Relaxed point defects in Cd2ZnTe3 (Cc)

Each is one defect in a periodic cell, named by the atoms that it adds and removes. Nearby atoms may have rearranged, and its site needn't be the most stable one. Unless it was free, the lattice is the bulk crystal's, which may come from another functional.

Ag in place of one Cd atom (AgCd31Te48Zn16, charge -1), relaxed in r2SCAN+rVV10:
96
Lattice="5.1173 0 -14.6745 -15.5812 0 -0.0186 -7.7906 13.5416 -0.0093" pbc="T T T"
Te -10.489 5.751 -12.052
Te -14.384 12.54 -12.058
Te -2.69 5.759 -12.043
Te -6.571 12.536 -12.048
Te -10.336 1.139 -11.943
Te -2.549 1.137 -11.868
Te -6.612 3.235 -11.883
Te 1.193 3.246 -11.879
Te -14.238 7.911 -11.879
Te -6.447 7.908 -11.87
Te -10.503 10.017 -11.883
Te -2.722 10.021 -11.882
Zn -7.903 1.077 -11.033
Zn -0.046 1.079 -11.028
Cd -11.699 3.39 -11.034
Cd -3.946 3.439 -11.024
Cd -7.858 5.612 -11.032
Cd -0.056 5.612 -11.013
Zn -11.737 7.84 -11.042
Zn -3.946 7.852 -11.031
Cd -15.63 10.222 -11.045
Cd -7.824 10.227 -11.03
Cd -11.762 12.394 -11.027
Cd -3.921 12.44 -11.025
Te -7.862 1.014 -8.371
Te -0.068 1.014 -8.367
Te -11.756 7.786 -8.383
Te -3.966 7.782 -8.372
Te -11.786 3.528 -8.216
Te -3.986 3.524 -8.208
Te -15.515 5.63 -8.212
Te -7.723 5.63 -8.207
Te -15.676 10.297 -8.225
Te -7.886 10.299 -8.213
Te -19.409 12.4 -8.217
Te -11.616 12.405 -8.209
Zn -13.016 5.696 -7.367
Zn -5.227 5.692 -7.358
Cd -16.916 7.92 -7.354
Cd -13.004 10.102 -7.355
Zn -16.914 12.468 -7.369
Zn -9.12 12.47 -7.351
Cd -13.019 1.147 -7.337
Cd -5.238 1.148 -7.338
Cd -9.115 3.326 -7.349
Cd -1.317 3.324 -7.319
Cd -9.124 7.919 -7.346
Cd -5.212 10.101 -7.342
Te -13.035 5.767 -4.717
Te -5.239 5.758 -4.702
Te -16.932 12.53 -4.713
Te -9.129 12.542 -4.702
Te -12.906 1.143 -4.528
Te -5.107 1.142 -4.531
Te -9.164 3.25 -4.538
Te -1.36 3.234 -4.517
Te -16.793 7.909 -4.54
Te -9.003 7.914 -4.531
Te -13.051 10.025 -4.545
Te -5.272 10.02 -4.536
Zn -10.409 1.077 -3.687
Cd -6.491 3.442 -3.67
Cd -10.41 5.628 -3.671
Cd -2.606 5.608 -3.659
Zn -6.502 7.847 -3.689
Zn -14.292 7.852 -3.697
Cd -18.184 10.212 -3.685
Cd -10.376 10.232 -3.67
Cd -14.302 12.402 -3.675
Zn -2.622 1.073 -3.631
Cd -14.27 3.458 -3.629
Cd -6.507 12.396 -3.609
Te -10.431 1.012 -1.034
Te -2.579 1.006 -1.015
Te -14.309 7.788 -1.045
Te -6.518 7.778 -1.036
Te -14.367 3.485 -0.854
Te -6.546 3.524 -0.862
Te -18.059 5.618 -0.867
Te -10.28 5.63 -0.859
Te -18.229 10.287 -0.877
Te -10.429 10.305 -0.862
Te -14.172 12.402 -0.864
Te -21.987 12.448 -0.849
Zn -19.508 12.45 -0.052
Cd -7.801 1.145 -0.014
Ag -15.592 1.152 -0.03
Cd -11.716 3.334 -0.032
Cd -3.855 3.281 -0.031
Zn -15.537 5.661 -0.044
Zn -7.784 5.694 -0.028
Cd -19.465 7.901 -0.029
Cd -11.675 7.93 -0.02
Cd -15.558 10.098 -0.025
Cd -7.728 10.133 -0.031
Zn -11.658 12.507 -0.041

Ag in place of one Cd atom (AgCd31Te48Zn16, atomic moments summing to 0.7 μB), relaxed in r2SCAN+rVV10:
96
Lattice="5.1173 0 -14.6745 -15.5812 0 -0.0186 -7.7906 13.5416 -0.0093" pbc="T T T"
Te -10.48 5.748 -12.053
Te -14.375 12.541 -12.063
Te -10.323 1.14 -11.951
Te -2.686 5.765 -12.045
Te -6.572 12.538 -12.049
Te -2.546 1.14 -11.87
Te -6.603 3.241 -11.892
Te 1.198 3.244 -11.878
Te -14.235 7.908 -11.885
Te -6.444 7.912 -11.874
Te -10.498 10.013 -11.889
Te -2.717 10.029 -11.886
Zn -7.885 1.082 -11.039
Zn -0.05 1.079 -11.027
Cd -11.702 3.395 -11.034
Cd -3.941 3.443 -11.023
Cd -7.85 5.614 -11.03
Cd -0.057 5.614 -11.01
Zn -11.739 7.84 -11.041
Zn -3.948 7.856 -11.032
Cd -15.626 10.223 -11.048
Cd -7.825 10.225 -11.026
Cd -11.755 12.395 -11.027
Cd -3.929 12.442 -11.026
Te -7.857 1.012 -8.381
Te -0.068 1.015 -8.371
Te -11.753 7.784 -8.386
Te -3.964 7.787 -8.376
Te -11.781 3.528 -8.222
Te -3.985 3.528 -8.21
Te -15.513 5.629 -8.213
Te -7.719 5.633 -8.212
Te -15.673 10.298 -8.233
Te -7.884 10.3 -8.214
Te -19.406 12.404 -8.225
Te -11.613 12.405 -8.212
Cd -13.02 1.149 -7.351
Cd -9.11 3.324 -7.36
Zn -13.017 5.694 -7.371
Zn -5.226 5.696 -7.361
Cd -16.914 7.922 -7.362
Cd -9.122 7.919 -7.352
Cd -13.003 10.101 -7.36
Zn -16.914 12.469 -7.376
Zn -9.12 12.47 -7.357
Cd -5.235 1.15 -7.344
Cd -1.318 3.324 -7.324
Cd -5.212 10.106 -7.347
Te -13.034 5.764 -4.719
Te -5.238 5.765 -4.705
Te -16.929 12.533 -4.722
Te -9.132 12.544 -4.707
Te -12.9 1.144 -4.543
Te -5.103 1.142 -4.534
Te -9.159 3.247 -4.548
Te -1.364 3.231 -4.521
Te -16.793 7.908 -4.546
Te -9.001 7.916 -4.537
Te -13.053 10.018 -4.547
Te -5.271 10.022 -4.538
Zn -10.407 1.078 -3.696
Cd -6.488 3.443 -3.679
Cd -14.273 3.451 -3.651
Cd -10.405 5.624 -3.684
Cd -2.608 5.61 -3.667
Zn -14.298 7.848 -3.7
Zn -6.506 7.85 -3.69
Cd -18.178 10.216 -3.7
Cd -10.379 10.229 -3.681
Cd -14.301 12.401 -3.684
Zn -2.624 1.072 -3.632
Cd -6.509 12.402 -3.635
Te -10.415 1.017 -1.043
Te -2.576 1.002 -1.014
Te -14.311 7.766 -1.045
Te -6.522 7.797 -1.034
Te -14.35 3.472 -0.868
Te -6.542 3.532 -0.869
Te -18.064 5.614 -0.872
Te -10.278 5.638 -0.87
Te -18.233 10.29 -0.889
Te -10.434 10.312 -0.871
Te -14.177 12.398 -0.871
Te -21.971 12.462 -0.866
Ag -15.598 1.15 -0.028
Cd -7.794 1.15 -0.01
Cd -11.696 3.335 -0.033
Cd -3.863 3.285 -0.02
Zn -15.556 5.649 -0.033
Zn -7.786 5.7 -0.024
Cd -19.468 7.906 -0.026
Cd -11.677 7.931 -0.016
Cd -15.564 10.092 -0.025
Cd -7.748 10.146 -0.025
Zn -19.489 12.466 -0.048
Zn -11.675 12.5 -0.034

Li in place of one Cd atom (Cd15LiTe24Zn8, charge +1), relaxed in r2SCAN+rVV10:
48
Lattice="-6.454 6.7708 7.3326 -6.454 -6.7708 7.3326 9.1272 6.7708 7.3512" pbc="T T T"
Te 0.45 0.597 2.265
Cd -1.262 -1.282 3.594
Te -5.24 1.143 6.325
Te -1.15 -1.088 6.387
Te -5.176 -3.168 6.485
Te -1.41 3.55 6.532
Te 2.698 5.613 6.498
Te -5.186 6.032 7.199
Cd -2.614 1.113 7.305
Cd 1.318 3.33 7.326
Zn 5.183 5.719 7.328
Cd -6.451 3.437 7.43
Zn -2.531 5.739 7.565
Te -6.362 -1.036 9.95
Te 5.236 5.786 9.983
Te -2.58 -3.594 10.106
Te -2.454 1.092 10.105
Te 1.373 3.159 10.126
Te 1.483 7.895 10.142
Te -6.478 3.103 10.21
Te -2.341 5.623 10.161
Cd -3.741 -1.221 11.035
Zn -7.707 0.948 11.046
Zn 0.004 1.099 11.019
Cd -3.8 3.374 11.033
Zn -3.686 7.706 10.952
Zn 3.931 7.807 11.049
Cd 0.064 10.139 11.034
Cd -7.974 -2.889 11.132
Cd 4.011 3.49 11.066
Cd 0.307 5.546 11.101
Te -0.011 0.982 13.625
Te -3.89 7.795 13.6
Te -7.783 0.979 13.691
Te -3.913 3.527 13.835
Te 0.026 10.342 13.836
Te 0.187 5.652 13.898
Li 2.394 1.594 14.451
Cd -1.209 3.302 14.557
Cd -8.966 3.376 14.618
Zn -5.14 5.71 14.619
Zn 2.714 5.745 14.625
Cd -1.23 7.967 14.645
Cd -5.132 1.137 14.658
Te -5.264 5.737 17.288
Te -1.293 3.194 17.438
Te -1.077 7.927 17.518
Cd -2.566 5.638 17.786

Li in place of one Cd atom (Cd31LiTe48Zn16, charge -1), relaxed in r2SCAN+rVV10:
96
Lattice="5.1173 0 -14.6745 -15.5812 0 -0.0186 -7.7906 13.5416 -0.0093" pbc="T T T"
Li -10.485 1.15 -14.691
Te -10.486 5.748 -12.052
Te -14.38 12.539 -12.055
Te -6.572 12.533 -12.051
Te -10.324 1.141 -11.99
Te -2.688 5.762 -12.039
Te -2.544 1.137 -11.864
Te -6.606 3.238 -11.882
Te 1.196 3.248 -11.878
Te -14.233 7.911 -11.877
Te -6.445 7.907 -11.868
Te -10.501 10.016 -11.882
Te -2.721 10.027 -11.883
Zn -7.9 1.08 -11.035
Zn -0.039 1.08 -11.027
Cd -11.69 3.378 -11.042
Cd -3.943 3.441 -11.023
Cd -7.856 5.613 -11.03
Cd -0.054 5.614 -11.012
Zn -11.728 7.837 -11.039
Zn -3.941 7.86 -11.03
Cd -15.629 10.22 -11.046
Cd -7.822 10.226 -11.029
Cd -11.759 12.393 -11.025
Cd -3.914 12.457 -11.036
Te -7.864 1.012 -8.374
Te -0.072 1.011 -8.366
Te -11.756 7.782 -8.379
Te -3.967 7.786 -8.369
Te -11.784 3.522 -8.224
Te -3.986 3.524 -8.207
Te -15.513 5.629 -8.21
Te -7.721 5.63 -8.206
Te -15.678 10.296 -8.225
Te -7.887 10.296 -8.211
Te -19.41 12.404 -8.227
Te -11.611 12.403 -8.206
Cd -9.115 3.326 -7.35
Zn -13.012 5.687 -7.362
Zn -5.222 5.692 -7.355
Cd -16.916 7.918 -7.352
Cd -13.006 10.1 -7.356
Zn -16.917 12.466 -7.367
Cd -13.023 1.145 -7.337
Cd -5.239 1.146 -7.339
Cd -1.317 3.323 -7.319
Cd -9.125 7.917 -7.343
Cd -5.214 10.107 -7.338
Zn -9.116 12.466 -7.336
Te -13.04 5.756 -4.709
Te -5.239 5.76 -4.699
Te -16.935 12.531 -4.711
Te -9.131 12.542 -4.692
Te -12.908 1.142 -4.526
Te -5.104 1.142 -4.528
Te -1.362 3.237 -4.517
Te -9.167 3.25 -4.538
Te -16.791 7.91 -4.537
Te -9 7.913 -4.528
Te -13.052 10.025 -4.545
Te -5.276 10.031 -4.529
Zn -10.412 1.08 -3.68
Cd -6.493 3.441 -3.67
Cd -10.412 5.629 -3.667
Cd -2.606 5.61 -3.656
Zn -14.286 7.852 -3.693
Zn -6.496 7.853 -3.683
Cd -18.184 10.212 -3.681
Cd -10.378 10.23 -3.667
Cd -14.304 12.402 -3.675
Zn -2.619 1.077 -3.618
Cd -14.275 3.452 -3.606
Cd -6.512 12.401 -3.583
Te -10.432 1.013 -1.029
Te -2.547 0.999 -1
Te -14.312 7.781 -1.041
Te -6.525 7.786 -1.03
Te -6.54 3.523 -0.86
Te -18.06 5.618 -0.864
Te -10.284 5.623 -0.855
Te -18.244 10.294 -0.874
Te -10.433 10.301 -0.86
Te -14.176 12.399 -0.863
Te -14.4 3.44 -0.829
Te -22.018 12.498 -0.821
Zn -19.529 12.458 -0.052
Cd -7.801 1.146 -0.011
Cd -11.735 3.332 -0.034
Cd -3.849 3.27 -0.033
Zn -15.53 5.647 -0.047
Zn -7.783 5.693 -0.024
Cd -19.468 7.9 -0.027
Cd -11.677 7.926 -0.018
Cd -15.569 10.094 -0.025
Cd -7.726 10.151 -0.035
Zn -11.662 12.509 -0.048

As in place of one Te atom (AsCd16Te23Zn8, charge +1), relaxed in r2SCAN+rVV10:
48
Lattice="-6.454 6.7708 7.3326 -6.454 -6.7708 7.3326 9.1272 6.7708 7.3512" pbc="T T T"
Te 0.062 1.18 2.851
Cd -1.257 -1.164 3.666
Te -5.083 1.075 6.315
Te -1.227 3.587 6.355
Te -5.113 -3.298 6.491
Te -1.11 -1.156 6.479
Te -5.055 5.631 6.487
Te 2.759 5.632 6.524
Cd -2.416 1.208 7.205
Cd 1.399 3.279 7.316
Zn -2.544 5.685 7.262
Zn 5.278 5.702 7.34
Cd -6.429 -5.636 7.376
Cd -6.418 3.339 7.352
Zn -5.848 -1.059 7.504
As -7.157 -1.017 9.517
Te -2.732 5.734 9.942
Te -2.61 -3.616 10.026
Te 5.237 5.784 9.988
Te -2.476 1.193 10.059
Te -6.575 3.184 10.141
Te 1.253 3.24 10.165
Te 1.429 7.91 10.174
Cd -0.046 5.626 10.522
Cd -7.783 -3.21 10.837
Zn -7.876 0.961 10.783
Zn -0.01 1.082 11.031
Cd -3.932 3.402 11.029
Zn 3.931 7.786 11.036
Zn -3.911 7.857 11.025
Cd -3.316 -1.202 11.117
Cd 3.897 3.594 11.054
Te -7.661 0.908 13.497
Te 0.059 1.043 13.677
Te -3.779 7.743 13.665
Te -3.794 3.565 13.827
Te 0.03 10.285 13.832
Cd -8.861 3.231 14.507
Cd -5.082 1.202 14.639
Te 0.485 5.664 14.569
Zn -5.093 5.692 14.688
Cd -1.155 3.331 14.802
Cd -1.204 7.955 14.819
Te -5.218 5.762 17.34
Te -1.392 3.222 17.58
Te -1.305 8 17.611
Cd -6.431 3.432 18.36
Cd -2.592 5.63 18.362

As in place of one Te atom (AsCd32Te47Zn16, charge -1), relaxed in r2SCAN+rVV10:
96
Lattice="5.1173 0 -14.6745 -15.5812 0 -0.0186 -7.7906 13.5416 -0.0093" pbc="T T T"
Cd -2.672 1.147 -14.676
Cd -10.449 1.169 -14.662
Cd -6.571 3.324 -14.665
Cd 1.251 3.351 -14.654
Cd -14.349 7.888 -14.674
Cd -6.588 7.918 -14.663
Cd -10.432 10.076 -14.671
Cd -2.653 10.096 -14.68
Zn -10.444 5.705 -14.46
As -10.496 5.782 -12.063
Te -14.375 12.534 -12.057
Te -2.681 5.758 -12.041
Te -6.585 12.526 -12.046
Te -2.553 1.14 -11.86
Te -10.355 1.179 -11.852
Te -6.635 3.286 -11.859
Te -14.195 7.902 -11.867
Te -6.453 7.872 -11.854
Te -10.512 9.986 -11.868
Te -2.708 10.02 -11.869
Te 1.225 3.238 -11.849
Cd -11.619 3.659 -11.133
Cd -8.102 5.642 -11.115
Zn -11.627 7.662 -11.118
Zn -7.848 1.093 -11.046
Zn -0.046 1.086 -11.027
Cd -3.961 3.447 -11.028
Cd -0.037 5.618 -11.029
Zn -3.955 7.845 -11.031
Cd -15.602 10.193 -11.043
Cd -7.833 10.189 -11.046
Cd -11.738 12.372 -11.031
Cd -3.945 12.416 -11.022
Te -7.869 1.02 -8.378
Te -0.071 1.008 -8.364
Te -11.753 7.768 -8.417
Te -3.96 7.782 -8.368
Te -11.784 3.522 -8.273
Te -7.709 5.633 -8.268
Te -3.986 3.52 -8.207
Te -15.504 5.631 -8.217
Te -15.673 10.296 -8.223
Te -7.893 10.284 -8.219
Te -19.413 12.4 -8.216
Te -11.623 12.397 -8.206
Cd -13.011 1.168 -7.364
Cd -9.123 3.363 -7.38
Zn -12.992 5.684 -7.376
Zn -5.237 5.692 -7.368
Cd -16.911 7.913 -7.355
Cd -9.134 7.884 -7.369
Cd -12.993 10.067 -7.37
Cd -5.222 10.095 -7.352
Zn -16.913 12.467 -7.377
Zn -9.122 12.458 -7.367
Cd -5.24 1.145 -7.348
Cd -1.313 3.331 -7.343
Te -13.039 5.758 -4.715
Te -5.243 5.76 -4.707
Te -16.933 12.53 -4.718
Te -9.144 12.528 -4.708
Te -9.164 3.246 -4.56
Te -13.062 10.009 -4.55
Te -12.903 1.146 -4.541
Te -5.11 1.138 -4.529
Te -1.371 3.247 -4.531
Te -16.79 7.906 -4.538
Te -9.003 7.905 -4.545
Te -5.268 10.018 -4.537
Zn -10.404 1.08 -3.697
Zn -2.611 1.078 -3.678
Cd -6.497 3.446 -3.678
Cd -14.283 3.451 -3.653
Cd -10.412 5.619 -3.677
Zn -14.293 7.84 -3.663
Zn -6.51 7.845 -3.691
Cd -18.176 10.21 -3.681
Cd -10.39 10.205 -3.681
Cd -14.302 12.387 -3.681
Cd -6.513 12.399 -3.67
Cd -2.619 5.621 -3.636
Te -10.42 1.017 -1.041
Te -2.624 1.021 -1.023
Te -14.329 7.754 -1.02
Te -6.519 7.782 -1.036
Te -6.543 3.524 -0.867
Te -14.354 3.556 -0.852
Te -18.028 5.628 -0.855
Te -10.288 5.629 -0.863
Te -18.231 10.285 -0.873
Te -10.445 10.291 -0.871
Te -21.971 12.408 -0.876
Te -14.179 12.396 -0.868
Zn -7.79 5.694 -0.023
Zn -19.469 12.462 -0.038
Zn -11.678 12.47 -0.028

Sb in place of one Te atom (Cd16SbTe23Zn8, charge +1), relaxed in r2SCAN+rVV10:
48
Lattice="-6.454 6.7708 7.3326 -6.454 -6.7708 7.3326 9.1272 6.7708 7.3512" pbc="T T T"
Te 0.184 1.205 2.836
Cd -1.356 -0.931 3.779
Te -5.271 1.137 6.12
Te -5.233 -3.211 6.448
Te -1.345 3.478 6.501
Te -5.044 5.673 6.471
Te -1.164 -1.091 6.578
Te 2.679 5.553 6.689
Cd -2.737 1.129 7.286
Zn -2.547 5.677 7.333
Cd -6.439 -5.593 7.358
Cd 1.297 3.186 7.398
Zn 5.232 5.637 7.381
Sb -6.219 -0.527 9.832
Te -3.495 0.652 10.046
Te -2.545 5.55 9.986
Te 5.195 5.812 10.011
Te -2.543 -3.756 10.092
Te -6.677 3.484 10.135
Te 1.497 7.959 10.085
Te 1.285 3.225 10.196
Zn 4.034 8.01 10.853
Cd -7.281 -3.08 11.033
Zn -7.733 1.248 11.028
Cd -4.023 3.349 10.977
Cd 4.01 3.46 10.992
Cd 0.109 5.68 10.993
Zn -3.787 7.633 10.977
Cd 0.073 10.175 11.031
Zn 0.626 0.991 11.257
Cd -4.051 -1.866 11.367
Te -3.823 7.741 13.636
Te -7.781 1.024 13.656
Te -0.003 1.004 13.737
Te -3.843 3.511 13.786
Te 0.234 5.677 13.801
Te -0.002 10.296 13.813
Cd -5.154 1.178 14.613
Cd -9.025 3.359 14.617
Zn -5.084 5.678 14.635
Zn 2.751 5.792 14.582
Cd -1.169 3.424 14.67
Cd -1.203 7.913 14.68
Cd 2.676 10.17 14.679
Te -5.072 5.671 17.316
Te -0.941 3.343 17.469
Te -1.087 7.911 17.49
Cd -2.396 5.571 18.337

Sb in place of one Te atom (Cd16SbTe23Zn8, charge +3, atomic moments summing to 1.2 μB), relaxed in r2SCAN+rVV10:
48
Lattice="-6.454 6.7708 7.3326 -6.454 -6.7708 7.3326 9.1272 6.7708 7.3512" pbc="T T T"
Sb 0.631 1.604 2.696
Cd -1.408 -1.427 3.83
Te -5.262 -3.108 6.335
Te -5.204 1.063 6.305
Te -1.317 3.535 6.405
Te 2.759 5.616 6.461
Te -1.169 -1.128 6.57
Te -5.073 5.663 6.554
Cd -2.637 -3.44 7.277
Cd -2.573 1.202 7.312
Cd 1.343 3.358 7.295
Zn -2.549 5.697 7.304
Zn 5.264 5.739 7.275
Te 5.277 5.876 9.95
Te -6.518 -0.87 9.952
Te -2.468 5.549 9.966
Te -3.24 -3.801 10.08
Te -2.404 1.031 10.126
Te 1.298 3.226 10.105
Te -6.422 3.253 10.128
Te 1.46 7.835 10.121
Cd -7.706 -3.2 10.914
Cd 3.979 3.534 10.866
Cd -3.91 -1.154 10.979
Zn 0.079 1.082 11.002
Zn -7.752 1.167 11.033
Cd -3.756 3.296 11.037
Zn 3.954 7.896 11.015
Cd 0.125 5.564 11.07
Cd 0.481 10.171 11.186
Zn -3.765 7.3 11.276
Te 0.061 1.049 13.648
Te -7.77 1.035 13.682
Te -3.871 3.476 13.833
Te -3.882 7.716 13.808
Te 0.16 5.63 13.856
Te -0.057 10.258 13.879
Cd 2.711 1.269 14.532
Cd -5.114 1.109 14.622
Cd -1.204 3.335 14.696
Zn -5.111 5.588 14.713
Zn 2.65 5.777 14.659
Cd 2.646 10.124 14.663
Cd -1.226 7.855 14.755
Te -5.126 5.746 17.359
Te -1.254 3.274 17.51
Te -1.116 7.952 17.555
Cd -2.475 5.656 18.391

Sb in place of one Te atom (Cd16SbTe23Zn8, charge +2, atomic moments summing to 0.5 μB), relaxed in r2SCAN+rVV10:
48
Lattice="-6.454 6.7708 7.3326 -6.454 -6.7708 7.3326 9.1272 6.7708 7.3512" pbc="T T T"
Sb -0.771 1.116 2.183
Cd -1.374 -1.256 3.551
Te -1.059 -1.063 6.359
Te -5.183 1.011 6.358
Te -1.207 3.463 6.367
Te -5.074 -3.042 6.488
Te -4.951 5.452 6.505
Te 2.85 5.724 6.499
Cd -5.84 -5.582 6.947
Zn -2.432 5.616 7.248
Cd -2.525 1.152 7.283
Cd 1.45 3.434 7.284
Zn -6.499 -0.995 7.401
Zn 5.267 5.66 7.536
Te -2.595 5.687 9.924
Te -6.484 -0.99 10.022
Te -2.65 -3.491 10.058
Te -2.523 1.125 10.121
Te 1.281 3.294 10.122
Te 5.023 5.693 10.138
Te -6.511 3.192 10.16
Te 1.364 7.919 10.204
Zn 0.011 1.103 10.364
Cd -7.839 -3.259 10.873
Cd -3.87 -1.169 11.049
Cd -3.862 3.438 11.024
Zn -7.736 1.06 11.053
Cd 3.921 3.314 11.061
Cd 0.01 5.62 11.052
Zn 3.83 7.832 11.083
Zn -3.261 7.827 11.168
Te -7.71 0.995 13.676
Te -3.837 7.795 13.674
Te -3.81 3.471 13.812
Te -0.002 10.329 13.849
Te 0.178 5.624 13.858
Te 0.351 1.038 14.393
Cd -8.825 3.395 14.568
Zn -5.051 5.629 14.601
Cd -5.099 1.148 14.728
Cd -1.186 7.928 14.697
Cd 2.624 10.025 14.725
Cd -1.207 3.403 14.844
Te -5.162 5.705 17.282
Te -1.086 7.887 17.512
Te -1.457 3.277 17.622
Cd -6.461 3.452 18.378
Cd -2.568 5.71 18.387

Sb in place of one Te atom (Cd32SbTe47Zn16, charge -1), relaxed in r2SCAN+rVV10:
96
Lattice="5.1173 0 -14.6745 -15.5812 0 -0.0186 -7.7906 13.5416 -0.0093" pbc="T T T"
Cd -2.684 1.149 -14.675
Cd -6.581 3.329 -14.663
Cd 1.25 3.302 -14.658
Cd -14.363 7.91 -14.686
Cd -6.567 7.921 -14.677
Cd -10.449 10.101 -14.688
Cd -2.641 10.127 -14.659
Cd -10.467 1.15 -14.572
Te -10.503 5.764 -12.045
Te -2.687 5.762 -12.045
Te -14.363 12.536 -12.049
Te -6.588 12.521 -12.04
Sb -10.328 1.141 -11.863
Te -2.548 1.138 -11.861
Te -6.59 3.239 -11.861
Te 1.182 3.258 -11.851
Te -14.242 7.92 -11.872
Te -6.453 7.898 -11.862
Te -10.502 10.017 -11.88
Te -2.74 10.013 -11.856
Cd -11.676 3.35 -11.052
Zn -7.914 1.074 -11.048
Zn -0.044 1.077 -11.034
Cd -3.93 3.449 -11.021
Cd -7.874 5.601 -11.032
Cd -0.062 5.626 -11.013
Zn -11.739 7.848 -11.042
Zn -3.95 7.843 -11.031
Cd -15.645 10.234 -11.049
Cd -7.829 10.215 -11.029
Cd -11.749 12.391 -11.026
Cd -3.905 12.485 -11.046
Te -7.853 1.01 -8.367
Te -0.063 1.011 -8.368
Te -11.762 7.79 -8.38
Te -3.972 7.776 -8.371
Te -11.799 3.548 -8.217
Te -3.987 3.521 -8.202
Te -15.521 5.639 -8.21
Te -7.73 5.622 -8.204
Te -15.682 10.301 -8.224
Te -7.89 10.29 -8.209
Te -19.416 12.38 -8.213
Te -11.62 12.406 -8.206
Cd -12.996 1.146 -7.369
Cd -9.133 3.309 -7.364
Zn -13.021 5.699 -7.365
Zn -5.232 5.689 -7.36
Cd -16.924 7.926 -7.355
Cd -13.013 10.104 -7.357
Zn -16.922 12.476 -7.375
Zn -9.123 12.467 -7.366
Cd -5.247 1.147 -7.333
Cd -1.312 3.325 -7.345
Cd -9.131 7.911 -7.348
Cd -5.215 10.097 -7.341
Te -13.041 5.776 -4.713
Te -5.248 5.756 -4.701
Te -16.938 12.532 -4.713
Te -9.142 12.533 -4.711
Te -12.901 1.139 -4.547
Te -5.109 1.14 -4.523
Te -9.171 3.248 -4.543
Te -1.373 3.247 -4.534
Te -16.799 7.911 -4.538
Te -9.009 7.91 -4.53
Te -13.061 10.023 -4.544
Te -5.273 10.004 -4.534
Zn -10.408 1.079 -3.687
Zn -2.614 1.077 -3.674
Cd -14.277 3.45 -3.689
Cd -6.501 3.439 -3.673
Cd -10.417 5.621 -3.669
Cd -2.62 5.619 -3.657
Zn -6.51 7.843 -3.679
Zn -14.3 7.853 -3.689
Cd -18.185 10.218 -3.684
Cd -10.388 10.22 -3.672
Cd -14.313 12.4 -3.678
Cd -6.509 12.391 -3.673
Te -10.433 1.017 -1.033
Te -2.613 1.008 -1.037
Te -14.317 7.786 -1.038
Te -6.533 7.789 -1.027
Te -14.348 3.523 -0.897
Te -6.544 3.522 -0.864
Te -18.074 5.623 -0.866
Te -10.286 5.627 -0.858
Te -18.238 10.29 -0.878
Te -10.441 10.299 -0.864
Te -21.967 12.413 -0.896
Te -14.18 12.406 -0.867
Zn -15.567 5.683 -0.019
Zn -7.786 5.693 -0.023
Zn -19.483 12.461 -0.023
Zn -11.678 12.48 -0.017

Sb in place of one Te atom (Cd32SbTe47Zn16, atomic moments summing to 0.6 μB), relaxed in r2SCAN+rVV10:
96
Lattice="5.1173 0 -14.6745 -15.5812 0 -0.0186 -7.7906 13.5416 -0.0093" pbc="T T T"
Cd -2.685 1.15 -14.676
Cd -6.555 3.329 -14.675
Cd 1.238 3.319 -14.652
Zn -10.461 5.686 -14.69
Cd -14.363 7.913 -14.686
Cd -6.573 7.92 -14.679
Cd -10.451 10.094 -14.688
Cd -10.52 1.067 -14.623
Te -2.688 5.77 -12.05
Te -14.346 12.532 -12.058
Te -6.603 12.533 -12.055
Te -10.5 5.766 -12.04
Te -2.547 1.139 -11.863
Sb -10.294 1.189 -11.859
Te -6.59 3.247 -11.868
Te -14.239 7.917 -11.874
Te -6.449 7.902 -11.867
Te -10.493 10.012 -11.879
Te -2.707 10.011 -11.879
Te 1.183 3.258 -11.848
Cd -3.953 12.421 -11.119
Zn -7.867 1.067 -11.038
Zn -0.052 1.089 -11.023
Cd -11.696 3.382 -11.023
Cd -3.922 3.45 -11.009
Cd -7.875 5.61 -11.019
Cd -0.065 5.628 -11.001
Zn -3.954 7.843 -11.028
Zn -11.744 7.85 -11.03
Cd -15.616 10.233 -11.037
Cd -7.83 10.202 -11.009
Cd -11.738 12.39 -11.015
Te -7.847 1.012 -8.366
Te -0.07 1.012 -8.362
Te -11.765 7.788 -8.372
Te -3.967 7.789 -8.375
Te -19.396 12.439 -8.293
Te -3.988 3.526 -8.199
Te -11.799 3.55 -8.203
Te -15.519 5.634 -8.203
Te -7.728 5.627 -8.203
Te -15.682 10.298 -8.222
Te -7.885 10.293 -8.203
Te -11.616 12.403 -8.201
Cd -13.017 1.16 -7.358
Cd -9.129 3.313 -7.367
Zn -13.025 5.698 -7.351
Zn -5.232 5.696 -7.361
Cd -16.919 7.922 -7.353
Cd -13.013 10.104 -7.353
Cd -5.206 10.12 -7.375
Zn -16.917 12.474 -7.381
Zn -9.123 12.467 -7.364
Cd -5.241 1.148 -7.33
Cd -1.318 3.326 -7.335
Cd -9.136 7.908 -7.344
Te -13.049 5.753 -4.689
Te -5.248 5.763 -4.706
Te -16.945 12.535 -4.725
Te -9.142 12.529 -4.709
Te -9.168 3.246 -4.551
Te -5.26 10.021 -4.565
Te -12.906 1.138 -4.541
Te -5.109 1.139 -4.522
Te -1.372 3.248 -4.523
Te -16.799 7.908 -4.54
Te -9.009 7.913 -4.532
Te -13.064 10.016 -4.541
Zn -10.409 1.081 -3.696
Zn -2.614 1.075 -3.69
Cd -14.292 3.429 -3.655
Cd -6.5 3.443 -3.675
Cd -10.413 5.619 -3.682
Cd -2.625 5.625 -3.658
Zn -14.304 7.847 -3.694
Zn -6.509 7.851 -3.7
Cd -18.178 10.215 -3.691
Cd -10.393 10.216 -3.674
Cd -14.316 12.397 -3.683
Cd -6.518 12.388 -3.683
Te -10.429 1.016 -1.043
Te -2.647 1.011 -1.045
Te -14.318 7.773 -1.038
Te -6.525 7.783 -1.046
Te -6.549 3.524 -0.865
Te -18.075 5.625 -0.866
Te -10.288 5.633 -0.868
Te -18.236 10.29 -0.883
Te -10.443 10.295 -0.865
Te -21.96 12.388 -0.897
Te -14.189 12.4 -0.869
Te -14.363 3.481 -0.825
Zn -7.789 5.695 -0.028
Cd -7.766 10.098 -0.009
Zn -19.473 12.461 -0.031
Zn -11.689 12.468 -0.033
